Relaxed crystal structures

Ba3LaIr2O9 (P63/mmc), relaxed in r2SCAN:
{"group": "P6_3/mmc", "cell": {"a": 5.953, "c": 15.066}, "sites": [["Ba", "2b", 0, 0, 0.25], ["Ba", "4f", "1/3", "2/3", 0.1046], ["La", "2a", 0, 0, 0], ["Ir", "4f", "1/3", "2/3", 0.668], ["O", "6h", 0.5078, 0.0156, 0.25], ["O", "12k", 0.1791, 0.3582, 0.5942]]}

LiBa3Ir2O9 (P63/mmc), relaxed in r2SCAN:
{"group": "P6_3/mmc", "cell": {"a": 5.795, "c": 14.269}, "sites": [["Li", "2a", 0, 0, 0], ["Ba", "2b", 0, 0, 0.25], ["Ba", "4f", "1/3", "2/3", 0.086], ["Ir", "4f", "1/3", "2/3", 0.6533], ["O", "6h", 0.5168, 0.0336, 0.25], ["O", "12k", 0.1735, 0.347, 0.5837]]}

LiBa3Ir2O9 (P63/mmc), no spin, relaxed in r2SCAN:
{"group": "P6_3/mmc", "cell": {"a": 5.776, "c": 14.215}, "sites": [["Li", "2a", 0, 0, 0], ["Ba", "2b", 0, 0, 0.25], ["Ba", "4f", "1/3", "2/3", 0.0829], ["Ir", "4f", "1/3", "2/3", 0.6589], ["O", "6h", 0.5116, 0.0232, 0.25], ["O", "12k", 0.1755, 0.351, 0.585]]}

Ba3MgIr2O9 (P63/mmc), relaxed in r2SCAN:
{"group": "P6_3/mmc", "cell": {"a": 5.759, "c": 14.18}, "sites": [["Ba", "2b", 0, 0, 0.25], ["Ba", "4f", "1/3", "2/3", 0.0849], ["Mg", "2a", 0, 0, 0], ["Ir", "4f", "1/3", "2/3", 0.6602], ["O", "6h", 0.5099, 0.0198, 0.25], ["O", "12k", 0.1728, 0.3456, 0.5832]]}

Ba3MgIr2O9 (P63/mmc), relaxed in r2SCAN:
{"group": "P6_3/mmc", "cell": {"a": 5.757, "c": 14.406}, "sites": [["Ba", "2b", 0, 0, 0.25], ["Ba", "4f", "1/3", "2/3", 0.0853], ["Mg", "2a", 0, 0, 0], ["Ir", "4f", "1/3", "2/3", 0.6543], ["O", "6h", 0.5181, 0.0362, 0.25], ["O", "12k", 0.171, 0.342, 0.5815]]}

Ba3NiIr2O9 (P63/mmc), relaxed in r2SCAN:
{"group": "P6_3/mmc", "cell": {"a": 5.751, "c": 14.201}, "sites": [["Ba", "2b", 0, 0, 0.25], ["Ba", "4f", "1/3", "2/3", 0.0855], ["Ni", "2a", 0, 0, 0], ["Ir", "4f", "1/3", "2/3", 0.6563], ["O", "6h", 0.5133, 0.0266, 0.25], ["O", "12k", 0.1697, 0.3394, 0.582]]}

NaBa3Ir2O9 (P63/mmc), relaxed in r2SCAN:
{"group": "P6_3/mmc", "cell": {"a": 5.9, "c": 14.389}, "sites": [["Na", "2a", 0, 0, 0], ["Ba", "2b", 0, 0, 0.25], ["Ba", "4f", "1/3", "2/3", 0.0888], ["Ir", "4f", "1/3", "2/3", 0.6594], ["O", "6h", 0.5111, 0.0222, 0.25], ["O", "12k", 0.1784, 0.3568, 0.5894]]}

LiBa3Ir2O9 (P63/mmc), relaxed in PBEsol:
{"group": "P6_3/mmc", "cell": {"a": 5.73, "c": 14.1}, "sites": [["Li", "2a", 0, 0, 0], ["Ba", "2b", 0, 0, 0.25], ["Ba", "4f", "1/3", "2/3", 0.0834], ["Ir", "4f", "1/3", "2/3", 0.6584], ["O", "6h", 0.5098, 0.0196, 0.25], ["O", "12k", 0.1743, 0.3486, 0.5844]]}

Ba3LaIr2O9 (P63/mmc), relaxed in PBEsol:
{"group": "P6_3/mmc", "cell": {"a": 5.887, "c": 15.082}, "sites": [["Ba", "2b", 0, 0, 0.25], ["Ba", "4f", "1/3", "2/3", 0.1069], ["La", "2a", 0, 0, 0], ["Ir", "4f", "1/3", "2/3", 0.6679], ["O", "6h", 0.5069, 0.0138, 0.25], ["O", "12k", 0.1782, 0.3564, 0.5945]]}

Ba3ScIr2O9 (P63/mmc), relaxed in r2SCAN:
{"group": "P6_3/mmc", "cell": {"a": 5.786, "c": 14.241}, "sites": [["Ba", "2b", 0, 0, 0.25], ["Ba", "4f", "1/3", "2/3", 0.0886], ["Sc", "2a", 0, 0, 0], ["Ir", "4f", "1/3", "2/3", 0.6623], ["O", "6h", 0.5079, 0.0158, 0.25], ["O", "12k", 0.172, 0.344, 0.5832]]}

Ba3ZrIr2O9 (P63/mmc), relaxed in r2SCAN:
{"group": "P6_3/mmc", "cell": {"a": 5.81, "c": 14.306}, "sites": [["Ba", "2b", 0, 0, 0.25], ["Ba", "4f", "1/3", "2/3", 0.0939], ["Zr", "2a", 0, 0, 0], ["Ir", "4f", "1/3", "2/3", 0.664], ["O", "6h", 0.506, 0.012, 0.25], ["O", "12k", 0.1703, 0.3406, 0.583]]}
